Relaxed surfaces of Te5Ca3Sr4Sb4Cd4 (R-3m)

Miller indices refer to the conventional cell with roughly a = 4.7 Å, c = 102.9 Å. A slab's termination, or an adsorbate's site, needn't be the most stable one. Unless it was free, the lattice is the bulk crystal's, which may come from another functional.

A (0001) slab (3 Ca, 4 Cd, 4 Sb, 4 Sr and 5 Te atoms), relaxed in r2SCAN+rVV10 with the first 14 atoms held:
20
Lattice="4.6601 0 0 -2.3301 4.0358 0 0 0 47.585" pbc="T T F"
Te 0 0 12.59
Ca 0 2.691 14.353
Te 2.33 1.345 16.116
Sr 0 0 18.065
Sb 0 2.691 20.05
Cd 2.33 1.345 21.006
Cd 0 2.691 23.027
Sb 2.33 1.345 23.984
Sr 0 0 25.969
Te 0 2.691 27.918
Ca 2.33 1.345 29.681
Te 0 0 31.456
Ca 0 2.691 33.232
Te 2.33 1.345 34.995
Cd 0 0 7.979
Sb 0 2.691 8.533
Sr 2.33 1.345 10.641
Sr 0 0 36.945
Sb 0 2.691 39.054
Cd 2.33 1.345 39.608

A (1 0 -1 22) slab (12 Ca, 16 Cd, 16 Sb, 16 Sr and 20 Te atoms), relaxed in r2SCAN+rVV10 with the first 40 atoms held:
80
Lattice="4.6601 0 0 0 45.2323 0 0 0 26.1952" pbc="T T F"
Sb 2.33 14.794 10.752
Sb 2.33 35.187 10.896
Sr 0 12.413 11.034
Cd 0 16.398 11.143
Sr 0 32.806 11.178
Te 2.33 10.059 11.291
Cd 0 36.791 11.288
Ca 0 7.846 11.427
Te 2.33 30.453 11.435
Te 2.33 5.623 11.572
Ca 0 28.239 11.572
Ca 0 3.4 11.716
Te 2.33 26.025 11.708
Te 2.33 1.187 11.852
Cd 0 19.687 11.856
Sr 0 23.672 11.965
Cd 0 40.08 12
Sr 0 44.065 12.11
Sb 2.33 21.291 12.247
Sb 2.33 41.684 12.391
Sb 0 17.435 13.804
Sb 0 37.828 13.948
Sr 2.33 15.053 14.086
Cd 2.33 19.039 14.195
Sr 2.33 35.447 14.23
Te 0 12.7 14.343
Cd 2.33 39.432 14.34
Ca 2.33 10.487 14.479
Te 0 33.093 14.487
Te 0 8.263 14.624
Ca 2.33 30.88 14.624
Ca 2.33 6.04 14.768
Te 0 28.666 14.76
Te 0 3.827 14.904
Cd 2.33 22.327 14.907
Sr 2.33 26.313 15.017
Cd 2.33 42.721 15.052
Sr 2.33 1.474 15.162
Sb 0 23.931 15.299
Sb 0 44.324 15.443
Sb 0 12.09 7.552
Sb 0 32.472 7.697
Sr 2.33 9.746 8.01
Te 0 7.403 8.213
Sr 2.33 30.136 8.157
Cd 2.33 13.309 8.28
Te 0 27.775 8.358
Cd 2.33 33.694 8.43
Te 0 3.054 8.51
Ca 2.33 5.293 8.521
Te 0 23.427 8.627
Ca 2.33 25.674 8.653
Ca 2.33 0.907 8.795
Te 0 43.874 8.764
Sr 2.33 21.152 8.963
Sb 0 18.721 9.057
Sr 2.33 41.582 9.106
Sb 0 39.131 9.199
Cd 2.33 17.218 9.265
Cd 2.33 37.629 9.42
Cd 0 21.49 16.775
Cd 0 41.9 16.931
Sb 2.33 19.988 16.996
Sr 0 17.537 17.09
Sb 2.33 40.398 17.138
Sr 0 37.967 17.232
Ca 0 12.98 17.4
Te 2.33 15.244 17.432
Ca 0 33.445 17.543
Te 2.33 35.692 17.568
Ca 0 8.594 17.675
Te 2.33 10.832 17.685
Cd 0 25.425 17.765
Te 2.33 31.344 17.837
Cd 0 0.578 17.915
Te 2.33 6.483 17.982
Sr 0 28.983 18.038
Sr 0 4.141 18.185
Sb 2.33 26.647 18.498
Sb 2.33 1.797 18.644

A (1 0 -1 10) slab (18 Ca, 24 Cd, 24 Sb, 24 Sr and 30 Te atoms), relaxed in r2SCAN+rVV10 with the first 44 atoms held:
120
Lattice="9.3202 0 0 0 36.7563 0 0 0 26.6673" pbc="T T F"
Te 2.33 1.477 11.456
Te 6.99 1.477 11.456
Ca 0 19.855 11.456
Ca 4.66 19.855 11.456
Cd 2.33 29.405 12.037
Cd 6.99 29.405 12.037
Ca 0 3.622 12.058
Ca 4.66 3.622 12.058
Te 2.33 21.989 12.062
Te 6.99 21.989 12.062
Cd 2.33 13.171 12.639
Cd 6.99 13.171 12.639
Sr 0 24.294 12.601
Sr 4.66 24.294 12.601
Te 2.33 5.755 12.665
Te 6.99 5.755 12.665
Sb 0 30.788 12.939
Sb 4.66 30.788 12.939
Sb 2.33 26.634 13.127
Sb 6.99 26.634 13.127
Sr 0 8.06 13.203
Sr 4.66 8.06 13.203
Sb 0 14.554 13.541
Sb 4.66 14.554 13.541
Sr 2.33 33.127 13.464
Sr 6.99 33.127 13.464
Sb 2.33 10.4 13.729
Sb 6.99 10.4 13.729
Cd 0 28.016 14.028
Cd 4.66 28.016 14.028
Te 0 35.433 14.003
Te 4.66 35.433 14.003
Sr 2.33 16.894 14.066
Sr 6.99 16.894 14.066
Ca 2.33 0.809 14.609
Ca 6.99 0.809 14.609
Cd 0 11.783 14.63
Cd 4.66 11.783 14.63
Te 0 19.199 14.605
Te 4.66 19.199 14.605
Te 0 2.954 15.212
Te 4.66 2.954 15.212
Ca 2.33 21.332 15.212
Ca 6.99 21.332 15.212
Te 0.003 0.325 7.734
Ca 2.329 18.919 8.101
Te 4.667 20.605 8.321
Te 9.313 20.609 8.33
Ca 7.276 2.345 8.536
Ca 2.042 2.352 8.538
Te 4.664 4.161 8.792
Te 9.313 4.542 8.945
Sr 6.987 22.745 8.876
Sr 2.334 22.826 8.892
Cd 4.666 27.916 8.917
Cd 9.315 27.909 8.9
Sb 9.309 25.132 9.141
Sb 2.324 29.405 9.13
Sb 6.997 29.419 9.129
Sb 4.671 25.137 9.169
Sr 2.407 6.566 9.516
Sr 6.911 6.583 9.493
Cd 0.037 11.619 9.483
Cd 4.623 11.67 9.486
Sb 0 8.844 9.732
Sb 6.999 13.082 9.702
Sb 2.319 13.185 9.704
Sb 4.659 8.899 9.751
Sr 0.002 31.718 9.771
Sr 4.659 31.673 9.778
Cd 2.322 26.294 10.31
Cd 6.999 26.291 10.319
Te 2.376 33.979 10.263
Te 6.945 33.977 10.261
Sr 4.748 15.367 10.423
Sr 9.232 15.372 10.425
Ca 9.319 36.062 10.669
Te 2.331 17.62 10.817
Cd 2.311 10.016 10.94
Cd 7.009 10.062 10.925
Te 6.989 17.688 10.887
Ca 4.663 35.981 11.019
Ca 6.988 5.206 15.648
Cd 0.022 31.131 15.743
Cd 4.644 31.167 15.727
Te 9.318 23.499 15.781
Te 4.662 23.568 15.849
Ca 2.331 5.126 15.998
Sr 2.241 25.815 16.242
Sr 7.079 25.822 16.244
Cd 9.312 14.898 16.347
Te 4.705 7.211 16.407
Te 9.274 7.209 16.403
Cd 4.668 14.893 16.358
Sr 2.33 9.467 16.897
Sr 6.99 9.517 16.888
Sb 2.336 32.344 16.936
Sb 6.99 32.288 16.916
Sb 4.649 27.996 16.967
Sb 0.01 28.112 16.962
Sr 9.245 34.613 17.147
Cd 6.949 29.517 17.181
Cd 2.372 29.568 17.184
Sr 4.741 34.612 17.179
Sb 0.009 11.768 17.54
Sb 4.651 11.782 17.536
Sb 7.001 16.045 17.533
Sb 2.319 16.061 17.493
Te 2.333 36.645 17.722
Cd 2.324 13.285 17.75
Cd 6.996 13.265 17.766
Sr 0.001 18.443 17.792
Sr 4.66 18.361 17.775
Te 6.989 0.27 17.875
Ca 0.288 2.081 18.13
Ca 4.373 2.085 18.13
Te 2.323 20.582 18.345
Te 6.997 20.58 18.338
Ca 4.661 22.27 18.565
Te 2.328 4.106 18.933

A (10-17) slab (9 Ca, 12 Cd, 12 Sb, 12 Sr and 15 Te atoms), relaxed in r2SCAN+rVV10 with the first 27 atoms held:
60
Lattice="4.6601 0 0 -2.3301 35.4786 0 0 0 29.1712" pbc="T T F"
Ca 2.33 11.848 12.08
Te 0 25.997 12.371
Cd 0 5.076 12.549
Sr 0 35.413 12.569
Te 0 13.905 12.909
Ca 2.33 28.054 13.2
Sb 0 2.205 13.34
Sb 2.33 6.356 13.592
Sr 2.33 16.14 13.689
Cd 0 21.282 13.669
Te 0 30.123 14.026
Cd 2.33 3.485 14.383
Sr 0 8.627 14.362
Sb 0 18.411 14.459
Sb 2.33 22.562 14.712
Ca 2.33 32.192 14.851
Te 2.33 10.862 15.142
Cd 2.33 19.691 15.502
Sr 0 24.833 15.482
Te 0 34.248 15.681
Ca 0 12.919 15.971
Te 2.33 27.068 16.262
Cd 2.33 6.147 16.44
Sr 0 1.005 16.46
Te 2.33 14.976 16.8
Ca 0 29.125 17.091
Sb 2.33 3.276 17.231
Sr 0 23.183 8.101
Te 2.33 25.246 8.415
Sb 2.33 1.008 9.258
Cd 2.33 3.793 9.378
Ca 0 27.263 9.594
Sb 0 5.367 9.679
Te 2.33 29.237 10.173
Sb 2.33 17.164 10.262
Cd 2.33 19.893 10.444
Cd 0 2.022 10.455
Sr 2.33 7.565 10.521
Sb 0 21.519 10.743
Te 0 9.848 11.245
Ca 0 31.262 11.178
Cd 0 17.835 11.605
Sr 2.33 23.76 11.646
Te 2.33 33.207 11.875
Sr 0 17.226 17.521
Cd 2.33 23.149 17.566
Sb 0 7.28 17.743
Te 2.33 31.125 17.979
Sr 2.33 9.615 18.155
Cd 0 4.543 18.375
Sb 2.33 19.464 18.422
Ca 0 33.163 18.526
Cd 0 21.09 18.732
Sb 0 23.816 18.915
Te 0 11.801 19.083
Ca 2.33 13.79 19.601
Te 2.33 35.183 19.66
Sr 2.33 1.857 20.036
Te 0 15.778 20.796
Sr 2.33 17.852 21.076
